Relaxed surfaces of Ra3GaN3 (Pnma)

Miller indices refer to the conventional cell with roughly a = 12.1 Å, b = 5.7 Å, c = 10.2 Å. A slab's termination, or an adsorbate's site, needn't be the most stable one. Unless it was free, the lattice is the bulk crystal's, which may come from another functional.

A (011) slab (12 Ga, 36 N and 36 Ra atoms), relaxed in r2SCAN with the first 32 atoms held:
84
Lattice="11.6487 0 0 0 12.0958 0 0 0 30.5104" pbc="T T F"
Ra 2.773 2.489 12.575
Ra 8.597 3.559 12.575
Ra 3.433 8.537 12.948
Ra 9.257 9.607 12.948
N 10.618 7.461 13.716
N 4.793 10.683 13.716
Ra 11.12 1.102 14
Ra 5.295 4.946 14
N 5.763 7.628 14.264
N 11.588 10.516 14.264
Ga 0.263 8.642 14.447
Ga 6.088 9.501 14.447
Ra 6.515 0.706 14.688
Ra 0.69 5.342 14.688
N 1.598 1.887 15.201
N 7.422 4.161 15.201
N 1.791 7.935 15.31
N 7.616 10.209 15.31
Ra 8.523 6.754 15.822
Ra 2.698 11.39 15.822
Ga 3.125 2.594 16.063
Ga 8.95 3.453 16.063
N 9.274 1.58 16.247
N 3.45 4.468 16.247
Ra 3.918 7.15 16.511
Ra 9.742 10.994 16.511
N 4.42 1.413 16.794
N 10.244 4.635 16.794
Ra 11.604 2.489 17.563
Ra 5.78 3.559 17.563
Ra 0.616 8.537 17.936
Ra 6.44 9.607 17.936
Ra 6.23 8.827 8.048
Ra 0.406 9.317 8.048
Ra 2.437 1.148 8.831
Ra 8.261 4.9 8.831
N 8.507 7.53 9.249
N 2.683 10.614 9.249
N 1.672 7.578 9.393
N 7.496 10.566 9.393
Ga 3.111 8.793 9.545
Ga 8.935 9.351 9.545
Ra 9.185 0.617 9.926
Ra 3.36 5.431 9.926
N 4.716 8.06 10.189
N 10.541 10.084 10.189
N 4.298 2.117 10.253
N 10.123 3.931 10.253
Ga 5.943 2.719 10.926
Ga 0.119 3.328 10.926
Ra 11.218 6.657 10.918
Ra 5.394 11.487 10.918
N 0.592 1.481 11.125
N 6.416 4.566 11.125
Ra 6.783 7.195 11.469
Ra 0.959 10.949 11.469
N 7.177 1.479 11.748
N 1.353 4.569 11.748
N 7.86 7.527 18.762
N 2.036 10.616 18.762
Ra 8.254 1.147 19.041
Ra 2.43 4.901 19.041
N 2.797 7.529 19.385
N 8.621 10.614 19.385
Ra 3.819 0.609 19.592
Ra 9.644 5.439 19.592
Ga 9.094 8.767 19.584
Ga 3.27 9.376 19.584
N 10.321 2.012 20.321
N 4.497 4.036 20.321
N 10.739 8.165 20.258
N 4.915 9.979 20.258
Ra 5.853 6.665 20.585
Ra 0.028 11.479 20.585
Ga 0.278 2.745 20.966
Ga 6.102 3.303 20.966
N 1.717 1.53 21.118
N 7.541 4.518 21.118
N 6.53 1.482 21.262
N 0.706 4.566 21.262
Ra 0.952 7.196 21.68
Ra 6.776 10.948 21.68
Ra 8.807 2.779 22.462
Ra 2.983 3.269 22.462

A (010) slab (8 Ga, 24 N and 24 Ra atoms), relaxed in r2SCAN with the first 28 atoms held:
56
Lattice="10.1429 0 0 0 12.0958 0 0 0 24.5124" pbc="T T F"
Ra 1.383 0.706 10.824
N 4.552 1.58 10.824
Ra 7.228 2.489 10.824
Ga 4.179 3.453 10.824
N 2.425 4.161 10.824
N 5.666 4.635 10.824
Ra 10.125 4.946 10.824
Ra 3.689 6.754 10.824
N 0.52 7.628 10.824
Ra 7.986 8.537 10.824
Ga 0.892 9.501 10.824
N 2.647 10.209 10.824
N 9.549 10.683 10.824
Ra 5.089 10.994 10.824
Ra 5.054 1.102 13.688
N 0.594 1.413 13.688
N 7.496 1.887 13.688
Ga 9.251 2.594 13.688
Ra 2.157 3.559 13.688
N 9.623 4.468 13.688
Ra 6.454 5.342 13.688
Ra 0.017 7.15 13.688
N 4.477 7.461 13.688
N 7.718 7.935 13.688
Ga 5.964 8.642 13.688
Ra 2.915 9.607 13.688
N 5.591 10.516 13.688
Ra 8.76 11.39 13.688
Ra 5.103 1.113 7.672
Ra 10.111 7.161 7.672
N 7.311 2.081 8.046
Ga 9.017 2.816 7.977
Ra 1.918 3.551 8.024
N 7.904 8.128 8.046
Ga 6.197 8.864 7.977
Ra 3.153 9.598 8.024
N 9.507 4.655 8.082
N 5.707 10.703 8.082
Ra 6.527 5.489 8.218
Ra 8.687 11.537 8.218
N 0.318 1.659 8.429
N 4.753 7.707 8.429
N 5.39 4.389 16.084
N 9.825 10.437 16.084
Ra 1.455 0.559 16.295
Ra 3.616 6.607 16.295
N 4.436 1.393 16.431
N 0.636 7.441 16.431
Ra 6.99 2.497 16.488
Ga 3.945 3.232 16.535
N 2.239 3.967 16.467
Ra 8.225 8.545 16.488
Ga 1.126 9.28 16.535
N 2.832 10.015 16.467
Ra 0.032 4.935 16.84
Ra 5.04 10.983 16.84
